Relaxed point defects in BaSrMn2O5 (Pbam)

Each is one defect in a periodic cell, named by the atoms that it adds and removes. Nearby atoms may have rearranged, and its site needn't be the most stable one. Unless it was free, the lattice is the bulk crystal's, which may come from another functional.

One interstitial O atom (Ba4Mn8O21Sr4), relaxed in r2SCAN+U with the lattice free:
37
Lattice="0 0 7.6795 -0.0492 11.1126 0 -5.5485 -11.0878 0" pbc="T T T"
Ba -4.091 -6.99 0.036
O -4.213 -4.215 0.003
Ba -4.25 -1.483 0.001
O -1.494 -1.299 0.031
O -4.055 1.265 0.031
Ba -1.299 1.449 0.001
O -1.336 4.181 0.003
Ba -1.458 6.955 0.036
O -5.549 -5.561 1.937
O -2.799 5.539 1.947
Mn -4.192 -4.222 1.959
O -5.52 -2.871 2.042
O -2.816 -2.747 2.02
Mn -1.331 -1.44 1.956
O -5.574 -0.005 1.967
Mn -4.219 1.405 1.956
O -2.733 2.713 2.02
O -0.03 2.837 2.042
Mn -1.357 4.188 1.959
Sr -4.057 -6.961 3.765
O -4.189 -4.347 3.842
Sr -4.255 -1.516 3.836
O -1.586 -1.13 3.803
O -3.963 1.096 3.803
Sr -1.294 1.482 3.836
O -1.361 4.313 3.842
Sr -1.492 6.926 3.765
O -5.539 -8.156 5.637
O -5.559 -2.966 5.637
Mn -4.075 -4.139 5.73
O -2.76 -2.59 5.66
Mn -1.314 -1.434 5.704
O -5.574 -0.005 5.702
Mn -4.235 1.4 5.704
O -2.79 2.556 5.66
Mn -1.475 4.104 5.73
O -2.799 5.539 5.734
